Relaxed structures: P42/mnm TiO2(100) on Pm-3m CsPbBr3(100)

8 cells of TiO2(100) on 3 of CsPbBr3(100), with [001] along [010]; the film is strained by −0.6% and −3.9% in the plane and +2.8% along its normal. The learned potential PET-MAD placed the film on the substrate, for up to three pairs of terminations. DFT then relaxed up to 6 Å on each side of the interface, with the rest of the substrate held and the rest of the film rigid, and the same atoms of each slab alone.

The interface (36 Br, 12 Cs, 128 O, 12 Pb and 64 Ti atoms), relaxed in r2SCAN+rVV10:
252
Lattice="5.8804 0 0 0 17.6413 0 0 0 56" pbc="T T F"
Pb 2.93 2.936 7.595
Pb 2.93 8.816 7.595
Pb 2.93 14.697 7.595
Br 5.873 2.933 7.961
Br 2.932 5.874 7.962
Br 5.873 8.814 7.961
Br 2.932 11.754 7.962
Br 5.873 14.694 7.961
Br 2.932 17.635 7.962
Br 2.932 2.935 10.424
Cs 5.879 5.877 10.443
Br 2.932 8.816 10.424
Cs 5.879 11.757 10.443
Br 2.932 14.696 10.424
Cs 5.879 17.638 10.443
Br 2.94 0 13.421
Br 0 2.94 13.421
Pb 2.94 2.94 13.421
Br 2.94 5.88 13.421
Br 0 8.821 13.421
Pb 2.94 8.821 13.421
Br 2.94 11.761 13.421
Br 0 14.701 13.421
Pb 2.94 14.701 13.421
Cs 0 0 16.361
Br 2.94 2.94 16.361
Cs 0 5.88 16.361
Br 2.94 8.821 16.361
Cs 0 11.761 16.361
Br 2.94 14.701 16.361
Br 2.94 0 19.301
Br 0 2.94 19.301
Pb 2.94 2.94 19.301
Br 2.94 5.88 19.301
Br 0 8.821 19.301
Pb 2.94 8.821 19.301
Br 2.94 11.761 19.301
Br 0 14.701 19.301
Pb 2.94 14.701 19.301
Cs 0 0 22.241
Br 2.94 2.94 22.241
Cs 0 5.88 22.241
Br 2.94 8.821 22.241
Cs 0 11.761 22.241
Br 2.94 14.701 22.241
Br 2.94 11.779 24.68
Br 2.941 17.621 24.739
Br 0.001 14.757 24.833
Br 0.001 2.89 25.113
Br 0.001 8.793 25.201
Pb 2.941 14.704 25.192
Pb 2.941 2.851 25.304
Pb 2.941 8.953 25.455
Br 2.941 5.852 25.686
Cs 0.002 12.072 27.285
Cs 0 17.41 27.378
Cs 0.001 5.482 27.81
Br 2.941 1.78 28.198
Br 2.942 10.082 28.184
Br 2.945 14.716 28.166
O 1.452 7.706 29.943
O 4.435 7.706 29.944
O 1.423 12.365 30.029
O 4.464 12.364 30.029
O 1.419 16.832 30.044
O 4.467 16.833 30.045
O 1.422 3.754 30.11
O 4.463 3.753 30.11
Ti 2.942 3.013 30.847
Ti 2.943 16.194 30.847
Ti 2.943 11.767 30.87
Ti 0.003 7.313 31.032
Ti 2.943 7.321 30.965
Ti 0.003 11.763 31.05
Ti 0.003 16.184 31.047
Ti 0.002 3.008 31.055
O 1.476 1.809 31.683
O 4.41 1.809 31.683
O 1.481 10.587 31.719
O 4.405 10.587 31.72
O 1.481 15.013 31.714
O 4.405 15.013 31.713
O 1.472 6.183 31.801
O 4.414 6.183 31.8
O 2.943 4.055 32.445
O 0.003 8.488 32.42
O 2.943 8.478 32.389
O 2.943 12.877 32.392
O 2.943 17.307 32.384
O 0.003 4.047 32.532
O 0.003 12.883 32.474
O 0.003 17.308 32.47
Ti 1.487 0.717 33.229
Ti 4.398 0.717 33.228
Ti 1.484 13.937 33.249
Ti 4.397 13.933 33.245
Ti 1.487 5.091 33.306
Ti 4.396 5.088 33.303
Ti 1.478 9.524 33.259
Ti 4.409 9.524 33.259
O 0.003 1.591 34.105
O 2.943 1.583 34.109
O 0.003 10.393 34.116
O 2.943 10.387 34.12
O 0.002 14.806 34.116
O 2.943 14.794 34.124
O 0.002 5.977 34.163
O 2.943 5.969 34.168
O 1.478 3.776 34.79
O 4.408 3.776 34.79
O 1.476 8.188 34.751
O 4.409 8.188 34.751
O 1.476 12.594 34.761
O 4.41 12.593 34.761
O 1.478 17.014 34.756
O 4.408 17.014 34.757
Ti 0.003 2.885 35.636
Ti 2.944 2.885 35.636
Ti 0.003 7.295 35.636
Ti 2.944 7.295 35.636
Ti 0.003 11.705 35.636
Ti 2.944 11.705 35.636
Ti 0.003 16.116 35.636
Ti 2.944 16.116 35.636
O 1.473 1.995 36.534
O 4.413 1.995 36.534
O 1.473 6.405 36.534
O 4.413 6.405 36.534
O 1.473 10.816 36.534
O 4.413 10.816 36.534
O 1.473 15.226 36.534
O 4.413 15.226 36.534
O 0.002 4.202 37.094
O 2.942 4.202 37.094
O 0.002 8.613 37.094
O 2.942 8.613 37.094
O 0.002 13.023 37.094
O 2.942 13.023 37.094
O 0.002 17.433 37.094
O 2.942 17.433 37.094
Ti 1.473 0.679 37.993
Ti 4.413 0.679 37.993
Ti 1.473 5.09 37.993
Ti 4.413 5.09 37.993
Ti 1.473 9.5 37.993
Ti 4.413 9.5 37.993
Ti 1.473 13.91 37.993
Ti 4.413 13.91 37.993
O 0.004 1.568 38.892
O 2.944 1.568 38.892
O 0.004 5.979 38.892
O 2.944 5.979 38.892
O 0.004 10.389 38.892
O 2.944 10.389 38.892
O 0.004 14.799 38.892
O 2.944 14.799 38.892
O 1.475 3.771 39.452
O 4.415 3.771 39.452
O 1.475 8.182 39.452
O 4.415 8.182 39.452
O 1.475 12.592 39.452
O 4.415 12.592 39.452
O 1.475 17.002 39.452
O 4.415 17.002 39.452
Ti 0.003 2.885 40.352
Ti 2.944 2.885 40.352
Ti 0.003 7.295 40.352
Ti 2.944 7.295 40.352
Ti 0.003 11.705 40.352
Ti 2.944 11.705 40.352
Ti 0.003 16.116 40.352
Ti 2.944 16.116 40.352
O 1.473 1.995 41.249
O 4.413 1.995 41.249
O 1.473 6.405 41.249
O 4.413 6.405 41.249
O 1.473 10.816 41.249
O 4.413 10.816 41.249
O 1.473 15.226 41.249
O 4.413 15.226 41.249
O 0.002 4.202 41.81
O 2.942 4.202 41.81
O 0.002 8.613 41.81
O 2.942 8.613 41.81
O 0.002 13.023 41.81
O 2.942 13.023 41.81
O 0.002 17.433 41.81
O 2.942 17.433 41.81
Ti 1.473 0.679 42.708
Ti 4.413 0.679 42.708
Ti 1.473 5.09 42.708
Ti 4.413 5.09 42.708
Ti 1.473 9.5 42.708
Ti 4.413 9.5 42.708
Ti 1.473 13.91 42.708
Ti 4.413 13.91 42.708
O 0.004 1.548 43.593
O 2.944 1.548 43.593
O 0.004 5.958 43.593
O 2.944 5.958 43.593
O 0.004 10.369 43.593
O 2.944 10.369 43.593
O 0.004 14.779 43.593
O 2.944 14.779 43.593
O 1.474 3.758 44.211
O 4.414 3.758 44.211
O 1.474 8.168 44.211
O 4.414 8.168 44.211
O 1.474 12.578 44.211
O 4.414 12.578 44.211
O 1.474 16.989 44.211
O 4.414 16.989 44.211
Ti 2.937 2.916 45.086
Ti 5.877 2.916 45.086
Ti 2.937 7.326 45.086
Ti 5.877 7.326 45.086
Ti 2.937 11.736 45.086
Ti 5.877 11.736 45.086
Ti 2.937 16.146 45.086
Ti 5.877 16.146 45.086
O 1.474 1.862 45.919
O 4.414 1.862 45.919
O 1.474 6.272 45.919
O 4.414 6.272 45.919
O 1.474 10.683 45.919
O 4.414 10.683 45.919
O 1.474 15.093 45.919
O 4.414 15.093 45.919
O 0.005 3.973 46.614
O 2.946 3.973 46.614
O 0.005 8.383 46.614
O 2.946 8.383 46.614
O 0.005 12.793 46.614
O 2.946 12.793 46.614
O 0.005 17.203 46.614
O 2.946 17.203 46.614
Ti 1.47 0.758 47.374
Ti 4.41 0.758 47.374
Ti 1.47 5.168 47.374
Ti 4.41 5.168 47.374
Ti 1.47 9.579 47.374
Ti 4.41 9.579 47.374
Ti 1.47 13.989 47.374
Ti 4.41 13.989 47.374
O 0 1.304 48.334
O 2.941 1.304 48.334
O 0 5.714 48.334
O 2.941 5.714 48.334
O 0 10.124 48.334
O 2.941 10.124 48.334
O 0 14.535 48.334
O 2.941 14.535 48.334

The strained slab of P42/mnm TiO2(100) alone (128 O and 64 Ti atoms), relaxed in r2SCAN+rVV10:
192
Lattice="5.8804 0 0 0 17.6413 0 0 0 32" pbc="T T F"
O 1.473 3.537 6.838
O 4.413 3.537 6.839
O 1.473 7.947 6.838
O 4.413 7.947 6.838
O 1.472 12.357 6.838
O 4.413 12.358 6.838
O 1.472 16.768 6.838
O 4.413 16.768 6.838
Ti 0.003 2.988 7.795
Ti 2.943 2.988 7.795
Ti 0.003 7.398 7.795
Ti 2.943 7.398 7.795
Ti 0.002 11.809 7.795
Ti 2.942 11.809 7.795
Ti 0.002 16.219 7.795
Ti 2.942 16.219 7.795
O 1.473 1.796 8.559
O 4.413 1.796 8.558
O 1.473 6.206 8.558
O 4.413 6.206 8.559
O 1.473 10.616 8.559
O 4.413 10.616 8.558
O 1.473 15.027 8.558
O 4.413 15.027 8.558
O 0.003 4.088 9.263
O 2.943 4.088 9.263
O 0.003 8.498 9.263
O 2.943 8.498 9.263
O 0.002 12.908 9.263
O 2.943 12.908 9.263
O 0.003 17.319 9.263
O 2.943 17.319 9.263
Ti 1.472 0.73 10.086
Ti 4.413 0.73 10.086
Ti 1.473 5.14 10.086
Ti 4.413 5.141 10.087
Ti 1.473 9.551 10.087
Ti 4.413 9.55 10.085
Ti 1.471 13.961 10.086
Ti 4.411 13.961 10.086
O 0.002 1.593 10.958
O 2.943 1.593 10.958
O 0.003 6.003 10.958
O 2.943 6.003 10.958
O 0.002 10.414 10.958
O 2.943 10.414 10.958
O 0.002 14.824 10.958
O 2.942 14.824 10.958
O 1.473 3.797 11.589
O 4.413 3.797 11.589
O 1.473 8.207 11.589
O 4.413 8.207 11.589
O 1.473 12.617 11.589
O 4.413 12.618 11.589
O 1.472 17.028 11.589
O 4.413 17.028 11.589
Ti 0.003 2.91 12.463
Ti 2.943 2.91 12.463
Ti 0.003 7.321 12.463
Ti 2.943 7.321 12.463
Ti 0.003 11.731 12.463
Ti 2.943 11.731 12.463
Ti 0.003 16.141 12.463
Ti 2.943 16.141 12.463
O 1.473 2.021 13.361
O 4.413 2.021 13.361
O 1.473 6.431 13.361
O 4.413 6.431 13.361
O 1.473 10.841 13.361
O 4.413 10.841 13.361
O 1.473 15.252 13.361
O 4.413 15.252 13.361
O 0.002 4.228 13.922
O 2.942 4.228 13.922
O 0.002 8.638 13.922
O 2.942 8.638 13.922
O 0.002 13.048 13.922
O 2.942 13.048 13.922
O 0.002 17.459 13.922
O 2.942 17.459 13.922
Ti 1.472 0.705 14.82
Ti 4.413 0.705 14.82
Ti 1.472 5.115 14.82
Ti 4.413 5.115 14.82
Ti 1.472 9.525 14.82
Ti 4.413 9.525 14.82
Ti 1.472 13.936 14.82
Ti 4.413 13.936 14.82
O 0.003 1.594 15.719
O 2.943 1.594 15.719
O 0.003 6.004 15.719
O 2.943 6.004 15.719
O 0.003 10.414 15.719
O 2.943 10.414 15.719
O 0.003 14.825 15.719
O 2.943 14.825 15.719
O 1.474 3.797 16.279
O 4.415 3.797 16.279
O 1.474 8.207 16.279
O 4.415 8.207 16.279
O 1.474 12.617 16.279
O 4.415 12.617 16.279
O 1.474 17.028 16.279
O 4.415 17.028 16.279
Ti 0.003 2.91 17.179
Ti 2.943 2.91 17.179
Ti 0.003 7.321 17.179
Ti 2.943 7.321 17.179
Ti 0.003 11.731 17.179
Ti 2.943 11.731 17.179
Ti 0.003 16.141 17.179
Ti 2.943 16.141 17.179
O 1.473 2.021 18.076
O 4.413 2.021 18.076
O 1.473 6.431 18.076
O 4.413 6.431 18.076
O 1.473 10.841 18.076
O 4.413 10.841 18.076
O 1.473 15.252 18.076
O 4.413 15.252 18.076
O 0.002 4.228 18.637
O 2.942 4.228 18.637
O 0.002 8.638 18.637
O 2.942 8.638 18.637
O 0.002 13.048 18.637
O 2.942 13.048 18.637
O 0.002 17.459 18.637
O 2.942 17.459 18.637
Ti 1.472 0.705 19.536
Ti 4.413 0.705 19.536
Ti 1.472 5.115 19.536
Ti 4.413 5.115 19.536
Ti 1.472 9.525 19.536
Ti 4.413 9.525 19.536
Ti 1.472 13.936 19.536
Ti 4.413 13.936 19.536
O 0.004 1.574 20.421
O 2.944 1.574 20.421
O 0.004 5.984 20.421
O 2.944 5.984 20.421
O 0.004 10.394 20.421
O 2.944 10.394 20.421
O 0.004 14.805 20.421
O 2.944 14.805 20.421
O 1.474 3.783 21.038
O 4.414 3.783 21.038
O 1.474 8.194 21.038
O 4.414 8.194 21.038
O 1.474 12.604 21.038
O 4.414 12.604 21.038
O 1.474 17.014 21.038
O 4.414 17.014 21.038
Ti 2.937 2.941 21.913
Ti 5.877 2.941 21.913
Ti 2.937 7.351 21.913
Ti 5.877 7.351 21.913
Ti 2.937 11.762 21.913
Ti 5.877 11.762 21.913
Ti 2.937 16.172 21.913
Ti 5.877 16.172 21.913
O 1.473 1.888 22.747
O 4.413 1.888 22.747
O 1.473 6.298 22.747
O 4.413 6.298 22.747
O 1.473 10.708 22.747
O 4.413 10.708 22.747
O 1.473 15.119 22.747
O 4.413 15.119 22.747
O 0.005 3.998 23.441
O 2.945 3.998 23.441
O 0.005 8.408 23.441
O 2.945 8.408 23.441
O 0.005 12.819 23.441
O 2.945 12.819 23.441
O 0.005 17.229 23.441
O 2.945 17.229 23.441
Ti 1.47 0.784 24.202
Ti 4.41 0.784 24.202
Ti 1.47 5.194 24.202
Ti 4.41 5.194 24.202
Ti 1.47 9.604 24.202
Ti 4.41 9.604 24.202
Ti 1.47 14.014 24.202
Ti 4.41 14.014 24.202
O 0 1.329 25.161
O 2.94 1.329 25.161
O 0 5.739 25.161
O 2.94 5.739 25.161
O 0 10.15 25.161
O 2.94 10.15 25.161
O 0 14.56 25.161
O 2.94 14.56 25.161

The interface (36 Br, 12 Cs, 128 O, 12 Pb and 64 Ti atoms), relaxed in r2SCAN+rVV10:
252
Lattice="5.8804 0 0 0 17.6413 0 0 0 56" pbc="T T F"
Br 2.912 2.928 7.359
Br 2.912 8.808 7.359
Br 2.912 14.689 7.359
Cs 5.874 5.877 8.01
Cs 5.874 11.757 8.01
Cs 5.874 17.638 8.01
Pb 2.93 2.939 10.255
Pb 2.93 8.819 10.255
Pb 2.93 14.7 10.255
Br 2.921 5.877 10.449
Br 2.921 11.758 10.449
Br 2.921 17.638 10.449
Br 5.871 2.929 10.453
Br 5.871 8.809 10.453
Br 5.871 14.69 10.453
Cs 0 0 13.329
Br 2.94 2.94 13.329
Cs 0 5.88 13.329
Br 2.94 8.821 13.329
Cs 0 11.761 13.329
Br 2.94 14.701 13.329
Br 2.94 0 16.269
Br 0 2.94 16.269
Pb 2.94 2.94 16.269
Br 2.94 5.88 16.269
Br 0 8.821 16.269
Pb 2.94 8.821 16.269
Br 2.94 11.761 16.269
Br 0 14.701 16.269
Pb 2.94 14.701 16.269
Cs 0 0 19.209
Br 2.94 2.94 19.209
Cs 0 5.88 19.209
Br 2.94 8.821 19.209
Cs 0 11.761 19.209
Br 2.94 14.701 19.209
Br 2.94 0 22.149
Br 0 2.94 22.149
Pb 2.94 2.94 22.149
Br 2.94 5.88 22.149
Br 0 8.821 22.149
Pb 2.94 8.821 22.149
Br 2.94 11.761 22.149
Br 0 14.701 22.149
Pb 2.94 14.701 22.149
Cs 5.864 0.065 24.991
Br 2.922 2.951 25.124
Cs 5.862 5.689 25.059
Br 2.918 9.522 25.055
Cs 5.862 11.804 25.059
Br 2.92 14.147 25.137
Br 5.855 8.652 27.218
Br 2.92 17.631 27.189
Br 2.918 5.857 27.287
Br 5.858 14.895 27.422
Pb 2.921 8.748 27.787
Br 5.857 2.841 27.881
Pb 2.927 14.731 27.93
Pb 2.924 2.834 27.955
Br 2.904 11.765 28.66
O 1.438 0.501 30.313
O 4.356 0.504 30.314
O 1.449 4.901 30.319
O 4.347 4.895 30.316
O 1.458 9.181 30.267
O 4.338 9.177 30.265
O 1.423 13.905 30.388
O 4.373 13.907 30.389
Ti 5.839 4.319 31.219
Ti 5.839 8.702 31.227
Ti 2.897 13.122 31.181
Ti 5.837 17.573 31.244
Ti 2.897 4.329 31.303
Ti 2.897 8.678 31.325
Ti 5.838 13.217 31.259
Ti 2.897 17.563 31.278
O 1.428 3.128 32.01
O 4.367 3.129 32.012
O 1.419 7.534 32.044
O 4.377 7.535 32.045
O 1.414 11.979 31.982
O 4.382 11.979 31.982
O 1.423 16.38 32.02
O 4.372 16.38 32.019
O 2.897 1.019 32.742
O 5.838 1.021 32.726
O 5.837 5.411 32.717
O 5.837 9.844 32.669
O 2.898 9.85 32.711
O 2.897 14.236 32.732
O 2.898 5.421 32.761
O 5.838 14.242 32.764
Ti 1.422 10.908 33.517
Ti 4.371 10.909 33.518
Ti 1.439 15.293 33.54
Ti 4.355 15.293 33.539
Ti 1.425 2.068 33.55
Ti 4.37 2.068 33.55
Ti 1.421 6.459 33.572
Ti 4.375 6.46 33.571
O 2.897 2.948 34.412
O 5.838 2.944 34.414
O 2.897 7.34 34.422
O 5.838 7.332 34.428
O 2.897 11.76 34.389
O 5.838 11.754 34.395
O 2.897 16.169 34.421
O 5.837 16.168 34.421
O 1.424 9.548 35.032
O 4.37 9.548 35.033
O 1.428 0.739 35.053
O 4.366 0.739 35.054
O 1.425 5.141 35.058
O 4.369 5.14 35.058
O 1.427 13.956 35.058
O 4.368 13.956 35.058
Ti 2.898 4.249 35.921
Ti 5.838 4.249 35.921
Ti 2.898 8.659 35.921
Ti 5.838 8.659 35.921
Ti 2.898 13.069 35.921
Ti 5.838 13.069 35.921
Ti 2.898 17.48 35.921
Ti 5.838 17.48 35.921
O 1.427 3.359 36.819
O 4.367 3.359 36.819
O 1.427 7.769 36.819
O 4.367 7.769 36.819
O 1.427 12.18 36.819
O 4.367 12.18 36.819
O 1.427 16.59 36.819
O 4.367 16.59 36.819
O 2.897 1.156 37.379
O 5.837 1.156 37.379
O 2.897 5.566 37.379
O 5.837 5.566 37.379
O 2.897 9.976 37.379
O 5.837 9.976 37.379
O 2.897 14.387 37.379
O 5.837 14.387 37.379
Ti 1.427 2.043 38.278
Ti 4.367 2.043 38.278
Ti 1.427 6.454 38.278
Ti 4.367 6.454 38.278
Ti 1.427 10.864 38.278
Ti 4.367 10.864 38.278
Ti 1.427 15.274 38.278
Ti 4.367 15.274 38.278
O 2.898 2.932 39.177
O 5.838 2.932 39.177
O 2.898 7.343 39.177
O 5.838 7.343 39.177
O 2.898 11.753 39.177
O 5.838 11.753 39.177
O 2.898 16.163 39.177
O 5.838 16.163 39.177
O 1.429 0.725 39.737
O 4.369 0.725 39.737
O 1.429 5.135 39.737
O 4.369 5.135 39.737
O 1.429 9.546 39.737
O 4.369 9.546 39.737
O 1.429 13.956 39.737
O 4.369 13.956 39.737
Ti 2.898 4.249 40.637
Ti 5.838 4.249 40.637
Ti 2.898 8.659 40.637
Ti 5.838 8.659 40.637
Ti 2.898 13.069 40.637
Ti 5.838 13.069 40.637
Ti 2.898 17.48 40.637
Ti 5.838 17.48 40.637
O 1.427 3.359 41.534
O 4.367 3.359 41.534
O 1.427 7.769 41.534
O 4.367 7.769 41.534
O 1.427 12.18 41.534
O 4.367 12.18 41.534
O 1.427 16.59 41.534
O 4.367 16.59 41.534
O 2.897 1.156 42.095
O 5.837 1.156 42.095
O 2.897 5.566 42.095
O 5.837 5.566 42.095
O 2.897 9.976 42.095
O 5.837 9.976 42.095
O 2.897 14.387 42.095
O 5.837 14.387 42.095
Ti 1.427 2.043 42.993
Ti 4.367 2.043 42.993
Ti 1.427 6.454 42.993
Ti 4.367 6.454 42.993
Ti 1.427 10.864 42.993
Ti 4.367 10.864 42.993
Ti 1.427 15.274 42.993
Ti 4.367 15.274 42.993
O 2.898 2.912 43.878
O 5.839 2.912 43.878
O 2.898 7.322 43.878
O 5.839 7.322 43.878
O 2.898 11.733 43.878
O 5.839 11.733 43.878
O 2.898 16.143 43.878
O 5.839 16.143 43.878
O 1.428 0.711 44.496
O 4.368 0.711 44.496
O 1.428 5.122 44.496
O 4.368 5.122 44.496
O 1.428 9.532 44.496
O 4.368 9.532 44.496
O 1.428 13.942 44.496
O 4.368 13.942 44.496
Ti 2.891 4.279 45.371
Ti 5.831 4.279 45.371
Ti 2.891 8.69 45.371
Ti 5.831 8.69 45.371
Ti 2.891 13.1 45.371
Ti 5.831 13.1 45.371
Ti 2.891 17.51 45.371
Ti 5.831 17.51 45.371
O 1.428 3.226 46.204
O 4.368 3.226 46.204
O 1.428 7.636 46.204
O 4.368 7.636 46.204
O 1.428 12.047 46.204
O 4.368 12.047 46.204
O 1.428 16.457 46.204
O 4.368 16.457 46.204
O 2.9 0.926 46.899
O 5.84 0.926 46.899
O 2.9 5.337 46.899
O 5.84 5.337 46.899
O 2.9 9.747 46.899
O 5.84 9.747 46.899
O 2.9 14.157 46.899
O 5.84 14.157 46.899
Ti 1.424 2.122 47.659
Ti 4.364 2.122 47.659
Ti 1.424 6.532 47.659
Ti 4.364 6.532 47.659
Ti 1.424 10.943 47.659
Ti 4.364 10.943 47.659
Ti 1.424 15.353 47.659
Ti 4.364 15.353 47.659
O 2.895 2.668 48.619
O 5.835 2.668 48.619
O 2.895 7.078 48.619
O 5.835 7.078 48.619
O 2.895 11.488 48.619
O 5.835 11.488 48.619
O 2.895 15.899 48.619
O 5.835 15.899 48.619
